Relaxed structures: P63/m Nb3Se4(10-10) on Imm2 Cu2SnTe3(010)

3 cells of Nb3Se4(10-10) on 4 of Cu2SnTe3(010), with [1-213] along [20-1]; the film is strained by +2.0% and −1.6% in the plane and −0.1% along its normal. The learned potential PET-MAD placed the film on the substrate, for up to three pairs of terminations. DFT then relaxed up to 6 Å on each side of the interface, with the rest of the substrate held and the rest of the film rigid, and the same atoms of each slab alone.

The interface (16 Cu, 36 Nb, 48 Se, 8 Sn and 24 Te atoms), relaxed in r2SCAN+rVV10:
132
Lattice="8.6988 6.0386 0 -8.6988 6.0386 0 0 0 43.2" pbc="T T F"
Te -2.185 4.525 7.019
Te 2.164 4.525 7.019
Te 6.513 4.525 7.019
Te 2.164 10.563 7.019
Cu -4.359 5.583 7.728
Cu -0.01 5.583 7.728
Cu 4.34 5.583 7.728
Cu -0.009 11.622 7.728
Sn -2.182 3.203 9.423
Sn 2.167 3.203 9.423
Sn -2.182 9.242 9.423
Sn 2.167 9.242 9.423
Te -0.007 1.366 9.468
Te -4.356 7.404 9.468
Te -0.007 7.404 9.468
Te 4.342 7.404 9.468
Cu 0 0.004 11.655
Cu -4.349 6.043 11.655
Cu 0 6.043 11.655
Cu 4.35 6.043 11.655
Te -6.524 4.703 11.774
Te -2.175 4.703 11.774
Te 2.175 4.703 11.774
Te 6.524 4.703 11.774
Cu 2.13 2.79 13.476
Te 4.421 7.796 13.539
Te -4.313 7.708 13.571
Te -0.03 7.72 13.582
Cu 2.174 9.006 13.666
Cu -2.165 9.083 13.708
Te -0.036 1.535 13.761
Cu -2.095 3.064 13.767
Te 2.335 4.648 15.313
Sn -4.543 6.041 15.788
Sn -0.007 6.196 15.934
Sn 4.566 6.273 15.851
Te 1.979 10.288 15.909
Te -2.019 10.398 15.907
Te -2.272 4.349 16.028
Sn 0.022 0.397 16.431
Cu 2.686 3.72 17.562
Cu 2.248 8.534 17.7
Cu -2.089 8.646 17.777
Te -4.499 7.901 18.059
Cu -2.373 3.104 18.337
Te 0.339 3.474 18.277
Te 4.403 7.419 18.366
Te 0.027 7.465 18.487
Nb 2.257 3.051 20.322
Nb -0.529 5.053 20.383
Nb -3.504 7.142 20.485
Se -4.895 5.026 20.677
Se 0.875 0.951 20.754
Se -2.037 2.987 20.773
Se 4.465 3.18 21.736
Se 1.64 5.134 21.701
Se -1.278 7.143 21.773
Nb 0.148 2.987 22.199
Nb -2.786 5.012 22.161
Nb -5.679 7.02 22.171
Se -1.243 1.112 23.692
Se -4.148 3.129 23.694
Se -7.039 5.132 23.693
Se 1.97 2.537 24.141
Se -0.934 4.551 24.138
Se -3.837 6.565 24.14
Se 4.201 5.705 24.193
Se 1.303 7.703 24.188
Se -1.603 9.718 24.188
Nb 4.581 3.189 24.546
Nb 1.696 5.181 24.547
Nb -1.203 7.201 24.552
Nb 5.656 7.662 25.484
Nb 2.756 9.672 25.486
Nb -0.144 11.684 25.483
Nb -0.27 2.446 25.718
Nb -3.169 4.459 25.718
Nb -6.069 6.472 25.718
Nb 3.693 4.935 26.643
Nb 0.793 6.948 26.643
Nb -2.106 8.96 26.643
Se 1.179 4.427 26.99
Se 6.322 5.576 27.047
Se -1.72 6.44 26.99
Se 3.423 7.588 27.047
Se -4.62 8.453 26.99
Se 0.523 9.601 27.047
Se 0.825 0.933 27.516
Se -2.074 2.946 27.516
Se -4.974 4.958 27.516
Nb 5.256 7.104 29.021
Nb 2.357 9.117 29.021
Nb -0.543 11.13 29.021
Se 3.77 5.033 29.443
Se 0.87 7.046 29.443
Se -2.03 9.059 29.443
Se -1.276 1.08 30.459
Se -4.175 3.093 30.459
Se -7.075 5.106 30.459
Nb 5.936 5.047 30.878
Nb 3.036 7.06 30.878
Nb 0.136 9.073 30.878
Se 4.614 3.224 32.497
Se 1.714 5.237 32.497
Se -1.185 7.25 32.497
Se 1.383 1.785 32.752
Se -1.517 3.798 32.752
Se -4.417 5.811 32.752
Se 4.919 6.649 32.844
Se 2.019 8.662 32.844
Se -0.881 10.675 32.844
Nb -1.147 1.248 33.169
Nb -4.046 3.261 33.169
Nb -6.946 5.274 33.169
Nb 2.807 3.724 34.292
Nb -0.093 5.737 34.292
Nb -2.992 7.75 34.292
Nb 5.615 4.598 34.445
Nb 2.716 6.611 34.445
Nb -0.184 8.624 34.445
Nb 0.923 1.111 35.139
Nb -1.977 3.124 35.139
Nb -4.876 5.137 35.139
Se 7.131 6.669 35.701
Se 4.232 8.682 35.701
Se 1.332 10.695 35.701
Se 0.552 3.626 35.897
Se -2.348 5.639 35.897
Se -5.247 7.652 35.897
Se 3.816 5.104 36.216
Se 0.917 7.117 36.216
Se -1.983 9.13 36.216

The strained slab of P63/m Nb3Se4(10-10) alone (36 Nb and 48 Se atoms), relaxed in r2SCAN+rVV10:
84
Lattice="8.6988 6.0386 0 -8.6988 6.0386 0 0 0 28.8" pbc="T T F"
Nb 2.292 2.973 6.494
Nb -0.607 4.986 6.494
Nb -3.507 6.998 6.494
Se 0.872 0.947 6.648
Se -2.028 2.959 6.648
Se -4.927 4.972 6.648
Se 1.634 5.111 7.765
Se -1.265 7.124 7.765
Se -4.165 9.137 7.765
Nb 0.121 2.961 8.156
Nb -2.779 4.974 8.156
Nb -5.678 6.987 8.156
Se -1.236 1.093 9.725
Se -4.136 3.106 9.725
Se -7.035 5.118 9.725
Se 1.973 2.513 10.188
Se -0.926 4.526 10.188
Se 4.205 5.667 10.233
Se -3.826 6.538 10.188
Se 1.305 7.68 10.233
Se -1.594 9.693 10.233
Nb 1.697 5.163 10.608
Nb -1.202 7.175 10.608
Nb -4.102 9.188 10.608
Nb 5.661 7.637 11.519
Nb 2.761 9.65 11.519
Nb -0.138 11.663 11.519
Nb -0.268 2.42 11.765
Nb -3.167 4.433 11.765
Nb -6.067 6.446 11.765
Nb 3.695 4.909 12.689
Nb 0.795 6.922 12.689
Nb -2.104 8.935 12.689
Se 1.181 4.401 13.037
Se -1.718 6.414 13.037
Se -4.618 8.427 13.037
Se 6.325 5.55 13.093
Se 3.425 7.563 13.093
Se 0.525 9.576 13.093
Se 0.827 0.907 13.562
Se -2.072 2.92 13.562
Se -4.972 4.933 13.562
Nb 5.259 7.079 15.068
Nb 2.359 9.091 15.068
Nb -0.54 11.104 15.068
Se 3.772 5.007 15.49
Se 0.872 7.02 15.49
Se -2.027 9.033 15.49
Se -1.274 1.054 16.505
Se -4.173 3.067 16.505
Se -7.073 5.08 16.505
Nb 5.938 5.021 16.925
Nb 3.038 7.034 16.925
Nb 0.139 9.047 16.925
Se 1.717 5.212 18.544
Se -1.183 7.224 18.544
Se -4.083 9.237 18.544
Se 1.385 1.76 18.798
Se -1.515 3.772 18.798
Se -4.415 5.785 18.798
Se 4.921 6.623 18.89
Se 2.021 8.636 18.89
Se -0.878 10.649 18.89
Nb -1.145 1.222 19.215
Nb -4.044 3.235 19.215
Nb -6.944 5.248 19.215
Nb 2.809 3.699 20.338
Nb -0.09 5.711 20.338
Nb -2.99 7.724 20.338
Nb 5.617 4.572 20.492
Nb 2.718 6.585 20.492
Nb -0.182 8.598 20.492
Nb 0.925 1.085 21.186
Nb -1.975 3.098 21.186
Nb -4.874 5.111 21.186
Se 7.133 6.643 21.747
Se 4.234 8.656 21.747
Se 1.334 10.669 21.747
Se 0.554 3.6 21.944
Se -2.346 5.613 21.944
Se -5.245 7.626 21.944
Se 3.818 5.079 22.262
Se 0.919 7.091 22.262
Se -1.981 9.104 22.262

The interface (16 Cu, 36 Nb, 48 Se, 8 Sn and 24 Te atoms), relaxed in r2SCAN+rVV10:
132
Lattice="8.6988 6.0386 0 -8.6988 6.0386 0 0 0 43.2" pbc="T T F"
Te -2.185 4.525 6.725
Te 2.164 4.525 6.725
Te 6.513 4.525 6.725
Te 2.164 10.563 6.725
Cu -4.359 5.583 7.434
Cu -0.01 5.583 7.434
Cu 4.34 5.583 7.434
Cu -0.009 11.622 7.434
Sn -2.182 3.203 9.129
Sn 2.167 3.203 9.129
Sn -2.182 9.242 9.129
Sn 2.167 9.242 9.129
Te -0.007 1.366 9.174
Te -4.356 7.404 9.174
Te -0.007 7.404 9.174
Te 4.342 7.404 9.174
Cu 0 0.004 11.361
Cu -4.349 6.043 11.361
Cu 0 6.043 11.361
Cu 4.35 6.043 11.361
Te -6.524 4.703 11.48
Te -2.175 4.703 11.48
Te 2.175 4.703 11.48
Te 6.524 4.703 11.48
Te -4.359 7.763 13.22
Te 0.02 1.697 13.284
Te -0.008 7.728 13.272
Cu -2.183 2.994 13.389
Te 4.347 7.683 13.362
Cu 2.185 9.035 13.384
Cu -2.178 9.069 13.411
Cu 2.177 3.069 13.463
Te -2.146 4.392 15.55
Sn -4.355 6.198 15.49
Sn -0.003 0.176 15.604
Sn 0.038 6.227 15.608
Te -2.201 10.44 15.594
Te 2.166 10.399 15.559
Te 2.194 4.354 15.709
Sn 4.34 6.271 15.803
Cu -2.186 8.628 17.311
Cu -2.149 2.691 17.386
Cu 2.177 8.704 17.422
Cu 2.122 2.641 17.578
Te -4.36 7.524 17.889
Te -0.053 1.461 18.024
Te -0.007 7.598 17.985
Te 4.38 7.772 18.205
Se 1.731 3.39 20.716
Se -1.168 5.368 20.757
Se -4.075 7.399 20.934
Se 4.988 4.802 21.06
Se 2.048 6.847 21.054
Se -0.81 8.868 21.101
Se -4.474 3.84 21.218
Se -7.395 5.832 21.24
Se -1.586 1.816 21.256
Nb 4.607 7.357 21.713
Nb 7.502 5.356 21.779
Nb 1.743 9.374 21.776
Nb -0.074 3.856 22.518
Nb -5.979 7.924 22.537
Nb -2.922 5.837 22.551
Nb 2.729 4.784 22.666
Nb -0.132 6.77 22.688
Nb -2.985 8.831 22.736
Nb 3.789 9.213 23.741
Nb 6.65 7.198 23.761
Nb 0.884 11.23 23.769
Se 0.592 1.801 24.122
Se -2.282 3.81 24.119
Se -5.183 5.839 24.11
Se 4.142 6.683 24.156
Se 1.276 8.697 24.196
Se -1.63 10.719 24.21
Se 3.812 3.246 24.458
Se 0.93 5.237 24.482
Se -1.945 7.254 24.491
Nb -0.413 3.404 26.077
Nb -3.312 5.417 26.077
Nb -6.212 7.43 26.077
Se -1.9 1.333 26.499
Se -4.799 3.346 26.499
Se -7.699 5.359 26.499
Se 1.753 3.419 27.515
Se -1.146 5.431 27.515
Se -4.046 7.444 27.515
Nb 0.266 1.347 27.934
Nb -2.633 3.36 27.934
Nb -5.533 5.373 27.934
Se 7.601 5.503 29.447
Se 4.701 7.516 29.447
Se 1.801 9.529 29.447
Se -0.798 2.88 29.907
Se -3.697 4.893 29.907
Se -6.597 6.905 29.907
Se 4.346 4.025 29.969
Se 1.446 6.038 29.969
Se -1.453 8.051 29.969
Nb 1.833 3.518 30.319
Nb -1.067 5.531 30.319
Nb -3.966 7.543 30.319
Nb 5.8 6.01 31.242
Nb 2.9 8.023 31.242
Nb 0 10.036 31.242
Nb -0.145 0.782 31.479
Nb -3.044 2.795 31.479
Nb -5.944 4.808 31.479
Nb 3.822 3.26 32.395
Nb 0.922 5.273 32.395
Nb -1.978 7.286 32.395
Se 1.309 2.749 32.739
Se -1.591 4.762 32.739
Se -4.491 6.775 32.739
Se 3.551 5.911 32.806
Se 0.652 7.924 32.806
Se -2.248 9.937 32.806
Se 6.747 7.323 33.277
Se 3.848 9.336 33.277
Se 0.948 11.349 33.277
Nb 5.392 5.446 34.789
Nb 2.493 7.459 34.789
Nb -0.407 9.471 34.789
Se 3.879 3.296 35.208
Se 0.98 5.308 35.208
Se -1.92 7.321 35.208
Se 7.545 5.454 36.303
Se 4.645 7.466 36.303
Se 1.745 9.479 36.303
Nb 3.232 5.447 36.47
Nb 0.332 7.46 36.47
Nb -2.567 9.473 36.47

The strained slab of P63/m Nb3Se4(10-10) alone (36 Nb and 48 Se atoms), relaxed in r2SCAN+rVV10:
84
Lattice="8.6988 6.0386 0 -8.6988 6.0386 0 0 0 28.8" pbc="T T F"
Se 1.73 3.374 6.558
Se -1.17 5.386 6.559
Se -4.069 7.399 6.559
Se 4.981 4.83 6.856
Se 2.082 6.842 6.856
Se -0.818 8.855 6.856
Se -1.595 1.79 7.034
Se -4.494 3.803 7.034
Se -7.394 5.816 7.034
Nb 7.51 5.332 7.585
Nb 4.61 7.345 7.585
Nb 1.711 9.358 7.585
Nb -0.097 3.855 8.319
Nb -2.997 5.868 8.319
Nb -5.896 7.881 8.319
Nb 2.759 4.77 8.473
Nb -0.14 6.782 8.473
Nb -3.041 8.796 8.473
Nb 6.671 7.197 9.567
Nb 3.772 9.21 9.567
Nb 0.872 11.223 9.567
Se 0.61 1.802 9.905
Se -2.29 3.815 9.905
Se -5.189 5.828 9.905
Se 4.157 6.676 10.011
Se 1.258 8.689 10.011
Se -1.642 10.702 10.011
Se 3.824 3.224 10.264
Se 0.924 5.237 10.263
Se -1.975 7.25 10.263
Nb -0.407 3.412 11.871
Nb -3.306 5.425 11.871
Nb -6.206 7.438 11.871
Se -1.893 1.341 12.293
Se -4.793 3.354 12.293
Se -7.693 5.367 12.293
Se 1.76 3.427 13.309
Se -1.14 5.44 13.309
Se -4.039 7.452 13.309
Nb 0.272 1.355 13.728
Nb -2.627 3.368 13.728
Nb -5.527 5.381 13.728
Se 7.607 5.511 15.241
Se 4.707 7.524 15.241
Se 1.808 9.537 15.241
Se -0.791 2.888 15.7
Se -3.691 4.901 15.7
Se -6.591 6.914 15.7
Se 4.352 4.033 15.763
Se 1.453 6.046 15.763
Se -1.447 8.059 15.763
Nb 1.839 3.526 16.113
Nb -1.061 5.539 16.113
Nb -3.96 7.552 16.113
Nb 5.806 6.018 17.036
Nb 2.906 8.031 17.036
Nb 0.007 10.044 17.036
Nb -0.138 0.79 17.272
Nb -3.038 2.803 17.272
Nb -5.938 4.816 17.272
Nb 3.828 3.268 18.188
Nb 0.928 5.281 18.188
Nb -1.971 7.294 18.188
Se 1.315 2.757 18.533
Se -1.585 4.77 18.533
Se -4.484 6.783 18.533
Se 3.558 5.919 18.599
Se 0.658 7.932 18.599
Se -2.242 9.945 18.599
Se 6.754 7.332 19.07
Se 3.854 9.344 19.07
Se 0.954 11.357 19.07
Nb 5.398 5.454 20.583
Nb 2.499 7.467 20.583
Nb -0.401 9.479 20.583
Se 3.886 3.304 21.002
Se 0.986 5.316 21.002
Se -1.913 7.329 21.002
Se 7.551 5.462 22.096
Se 4.651 7.475 22.096
Se 1.752 9.487 22.096
Nb 3.238 5.455 22.264
Nb 0.338 7.468 22.264
Nb -2.561 9.481 22.264
